Relaxed structures from a DFT study of N on O's site in Al2O3 (R-3c)

They can include metastable forms, forms that only their symmetry keeps from distorting, and reference structures, such as a clean host or a free molecule. Many lattices were held, and may come from another functional. Learned potentials proposed many of the starting structures, and made any amorphous part.

A supercell with the defect (32 Al, 1 N and 47 O atoms, charge +3), relaxed in r2SCAN:
80
Lattice="4.7596 8.2438 0 9.5191 0 0 4.7596 -2.7479 -8.6642" pbc="T T T"
Al 14.322 0.107 -8.535
Al 11.879 4.117 -8.453
Al 16.628 4.062 -8.452
Al 9.533 0.03 -8.415
O 10.418 -1.382 -7.621
O 7.802 -0.151 -7.595
O 10.279 1.472 -7.556
O 15.002 1.507 -7.577
O 8.07 2.74 -7.575
O 12.804 2.765 -7.586
O 10.243 3.971 -7.604
O 14.969 4.035 -7.6
O 17.313 5.589 -7.614
O 12.493 5.659 -7.573
O 12.84 -0.095 -7.298
O 5.247 -1.243 -7.191
Al 9.42 5.291 -6.791
Al 14.19 5.485 -6.752
Al 7.131 1.381 -6.738
Al 11.886 1.493 -6.63
Al 11.691 -1.435 -6.327
N 4.166 -0.81 -6.272
Al 9.498 2.704 -6.254
Al 14.294 2.799 -6.261
Al 7.149 -1.354 -6.164
O 8.8 -1.477 -5.416
O 11.199 0.096 -5.421
O 6.455 0.154 -5.393
O 8.611 1.373 -5.405
O 13.334 1.527 -5.35
O 6.421 2.655 -5.421
O 11.125 2.665 -5.379
O 8.759 4.304 -5.41
O 13.522 4.272 -5.432
O 10.869 5.527 -5.398
O 15.716 5.487 -5.407
Al 9.535 0.003 -4.554
Al 4.813 0.196 -4.585
Al 7.114 4.127 -4.56
Al 11.909 4.125 -4.559
Al 7.185 1.396 -4.089
Al 14.273 5.504 -4.076
Al 11.898 1.4 -4.043
Al 9.588 5.391 -3.96
O 3.322 -0.008 -3.313
O 7.894 5.422 -3.299
O 12.612 5.383 -3.261
O 10.214 6.988 -3.34
O 8.073 0.011 -3.235
O 5.526 1.287 -3.245
O 10.255 1.251 -3.231
O 7.881 2.885 -3.245
O 12.63 2.871 -3.209
O 5.693 4.133 -3.236
O 10.467 4.065 -3.199
O 15.01 6.988 -3.246
Al 9.508 2.709 -2.428
Al 4.779 2.76 -2.415
Al 7.14 6.871 -2.434
Al 11.901 6.865 -2.44
Al 4.758 -0.027 -1.985
Al 9.516 -0.017 -1.918
Al 7.138 4.128 -1.915
Al 11.917 4.111 -1.902
O 6.382 -0.177 -1.147
O 4.111 1.478 -1.12
O 4.05 3.99 -1.064
O 8.789 4.022 -1.074
O 6.414 5.621 -1.102
O 11.151 5.588 -1.094
O 8.577 6.895 -1.102
O 13.346 6.861 -1.081
O 1.636 -0.073 -1.05
O 8.789 1.498 -1.031
O 10.989 2.698 -1.032
O 6.281 2.75 -1.025
Al 7.093 1.252 -0.371
Al 2.532 1.365 -0.349
Al 4.764 5.49 -0.263
Al 9.496 5.536 -0.241

A supercell with the defect (32 Al, 1 N and 47 O atoms, charge +3), relaxed in HSE06:
80
Lattice="4.7596 8.2438 0 9.5191 0 0 4.7596 -2.7479 -8.6642" pbc="T T T"
Al 14.323 0.11 -8.538
Al 11.879 4.116 -8.453
Al 16.628 4.062 -8.451
Al 9.534 0.031 -8.414
O 10.419 -1.381 -7.621
O 7.8 -0.152 -7.594
O 10.28 1.473 -7.556
O 15.003 1.509 -7.578
O 8.071 2.74 -7.574
O 12.804 2.766 -7.586
O 10.243 3.971 -7.605
O 14.969 4.035 -7.6
O 17.311 5.59 -7.614
O 12.492 5.66 -7.574
O 12.853 -0.096 -7.284
O 5.225 -1.238 -7.176
Al 9.418 5.288 -6.793
Al 14.189 5.485 -6.754
Al 7.131 1.38 -6.74
Al 11.887 1.494 -6.629
Al 11.689 -1.435 -6.323
N 4.161 -0.8 -6.286
Al 9.498 2.702 -6.253
Al 14.295 2.8 -6.26
Al 7.149 -1.355 -6.16
O 8.802 -1.478 -5.417
O 11.198 0.097 -5.422
O 6.455 0.153 -5.394
O 8.611 1.373 -5.405
O 6.422 2.655 -5.422
O 11.124 2.666 -5.379
O 8.76 4.306 -5.41
O 13.522 4.273 -5.432
O 10.87 5.526 -5.398
O 15.717 5.486 -5.407
O 13.333 1.531 -5.35
Al 9.535 0.003 -4.556
Al 4.81 0.194 -4.593
Al 7.114 4.126 -4.561
Al 11.909 4.125 -4.561
Al 7.184 1.395 -4.089
Al 14.274 5.504 -4.075
Al 11.898 1.4 -4.041
Al 9.589 5.392 -3.957
O 3.321 -0.008 -3.314
O 7.895 5.421 -3.299
O 12.611 5.383 -3.261
O 10.213 6.987 -3.342
O 8.074 0.011 -3.236
O 5.525 1.286 -3.248
O 10.254 1.25 -3.231
O 7.881 2.884 -3.245
O 12.63 2.872 -3.209
O 5.694 4.133 -3.237
O 10.468 4.065 -3.199
O 15.011 6.988 -3.246
Al 9.507 2.708 -2.431
Al 4.779 2.759 -2.417
Al 7.141 6.87 -2.436
Al 11.901 6.865 -2.441
Al 4.757 -0.027 -1.988
Al 9.517 -0.018 -1.918
Al 7.138 4.127 -1.914
Al 11.917 4.111 -1.901
O 6.381 -0.178 -1.148
O 1.636 -0.073 -1.05
O 4.112 1.478 -1.121
O 4.051 3.99 -1.063
O 8.789 4.023 -1.075
O 6.414 5.62 -1.102
O 11.151 5.589 -1.094
O 8.576 6.895 -1.102
O 13.346 6.862 -1.081
O 8.789 1.499 -1.032
O 6.281 2.749 -1.026
O 10.989 2.697 -1.032
Al 7.093 1.251 -0.375
Al 2.533 1.364 -0.35
Al 4.764 5.491 -0.264
Al 9.496 5.538 -0.242

A supercell with the defect (32 Al, 1 N and 47 O atoms, charge +3), relaxed in PBEsol:
80
Lattice="4.7596 8.2438 0 9.5191 0 0 4.7596 -2.7479 -8.6642" pbc="T T T"
Al 14.325 0.109 -8.539
Al 11.881 4.115 -8.45
Al 9.531 0.029 -8.411
Al 16.629 4.064 -8.45
O 10.422 -1.383 -7.621
O 7.799 -0.152 -7.595
O 10.278 1.472 -7.556
O 15.002 1.509 -7.578
O 8.072 2.741 -7.574
O 12.807 2.762 -7.587
O 10.246 3.967 -7.602
O 14.97 4.035 -7.6
O 17.315 5.592 -7.61
O 12.489 5.659 -7.572
O 12.849 -0.098 -7.295
O 5.253 -1.234 -7.186
Al 9.424 5.294 -6.79
Al 14.191 5.487 -6.756
Al 7.132 1.38 -6.739
Al 11.886 1.489 -6.633
Al 11.7 -1.442 -6.317
N 4.174 -0.802 -6.28
Al 9.497 2.706 -6.25
Al 14.294 2.798 -6.26
Al 7.147 -1.354 -6.164
O 8.803 -1.478 -5.419
O 11.205 0.095 -5.421
O 6.457 0.153 -5.391
O 8.61 1.371 -5.405
O 6.421 2.65 -5.421
O 11.123 2.662 -5.376
O 8.759 4.302 -5.406
O 13.52 4.273 -5.433
O 10.863 5.527 -5.403
O 15.712 5.48 -5.406
O 13.331 1.528 -5.348
Al 9.536 0.002 -4.558
Al 4.809 0.189 -4.59
Al 7.112 4.122 -4.56
Al 11.906 4.125 -4.562
Al 7.183 1.394 -4.086
Al 14.271 5.502 -4.075
Al 11.898 1.4 -4.041
Al 9.582 5.394 -3.96
O 3.321 -0.01 -3.313
O 7.888 5.422 -3.3
O 12.609 5.382 -3.263
O 10.212 6.99 -3.342
O 8.073 0.011 -3.234
O 10.253 1.247 -3.231
O 5.526 1.284 -3.241
O 7.878 2.886 -3.245
O 12.631 2.873 -3.209
O 5.692 4.133 -3.236
O 10.469 4.065 -3.202
O 15.007 6.988 -3.246
Al 9.508 2.709 -2.433
Al 4.78 2.76 -2.415
Al 7.137 6.874 -2.434
Al 11.898 6.865 -2.442
Al 4.758 -0.025 -1.982
Al 9.513 -0.017 -1.916
Al 7.138 4.13 -1.915
Al 11.918 4.112 -1.902
O 6.383 -0.179 -1.143
O 4.115 1.48 -1.117
O 4.05 3.989 -1.063
O 8.791 4.024 -1.081
O 6.414 5.623 -1.102
O 11.15 5.59 -1.098
O 8.575 6.897 -1.1
O 13.344 6.861 -1.079
O 1.634 -0.075 -1.05
O 8.792 1.5 -1.03
O 10.99 2.698 -1.04
O 6.281 2.754 -1.022
Al 7.094 1.257 -0.366
Al 2.528 1.364 -0.35
Al 4.764 5.489 -0.263
Al 9.497 5.537 -0.244

A supercell with the defect (32 Al, 1 N and 47 O atoms, charge +3), relaxed in RPBE:
80
Lattice="4.7596 8.2438 0 9.5191 0 0 4.7596 -2.7479 -8.6642" pbc="T T T"
Al 14.325 0.108 -8.538
Al 11.881 4.115 -8.45
Al 16.629 4.063 -8.45
Al 9.53 0.029 -8.409
O 10.417 -1.383 -7.62
O 7.802 -0.149 -7.594
O 10.281 1.468 -7.555
O 15.005 1.507 -7.578
O 8.068 2.74 -7.574
O 12.802 2.762 -7.588
O 10.248 3.971 -7.602
O 14.971 4.039 -7.6
O 17.316 5.586 -7.611
O 12.492 5.655 -7.571
O 12.84 -0.095 -7.307
O 5.261 -1.241 -7.197
Al 9.422 5.294 -6.792
Al 14.19 5.487 -6.756
Al 7.133 1.38 -6.739
Al 11.886 1.489 -6.633
Al 11.7 -1.443 -6.318
N 4.172 -0.811 -6.272
Al 9.497 2.707 -6.251
Al 14.295 2.799 -6.26
Al 7.148 -1.355 -6.164
O 8.802 -1.475 -5.418
O 6.457 0.15 -5.39
O 11.204 0.09 -5.42
O 8.615 1.372 -5.405
O 6.42 2.655 -5.421
O 11.121 2.666 -5.377
O 8.757 4.301 -5.408
O 13.518 4.27 -5.433
O 10.868 5.527 -5.403
O 15.718 5.481 -5.405
O 13.337 1.527 -5.348
Al 9.537 0.002 -4.557
Al 4.811 0.188 -4.587
Al 7.112 4.124 -4.56
Al 11.906 4.127 -4.562
Al 7.184 1.395 -4.085
Al 14.272 5.503 -4.074
Al 11.899 1.401 -4.04
Al 9.582 5.395 -3.963
O 3.318 -0.012 -3.315
O 7.891 5.429 -3.304
O 12.611 5.386 -3.263
O 10.214 6.988 -3.345
O 8.07 0.012 -3.233
O 5.529 1.289 -3.24
O 10.256 1.251 -3.23
O 7.88 2.884 -3.245
O 12.633 2.87 -3.208
O 5.689 4.133 -3.235
O 10.465 4.066 -3.202
O 15.009 6.985 -3.245
Al 9.508 2.709 -2.432
Al 4.78 2.76 -2.413
Al 7.137 6.874 -2.434
Al 11.897 6.866 -2.443
Al 4.757 -0.025 -1.982
Al 9.513 -0.017 -1.915
Al 7.137 4.13 -1.915
Al 11.917 4.112 -1.901
O 6.38 -0.175 -1.143
O 4.112 1.476 -1.116
O 4.047 3.993 -1.063
O 8.788 4.027 -1.079
O 6.412 5.619 -1.102
O 11.147 5.587 -1.098
O 8.578 6.897 -1.1
O 13.347 6.86 -1.08
O 1.63 -0.07 -1.047
O 8.791 1.496 -1.028
O 10.993 2.699 -1.037
O 6.285 2.755 -1.019
Al 7.095 1.257 -0.365
Al 2.527 1.365 -0.347
Al 4.764 5.489 -0.263
Al 9.496 5.537 -0.244
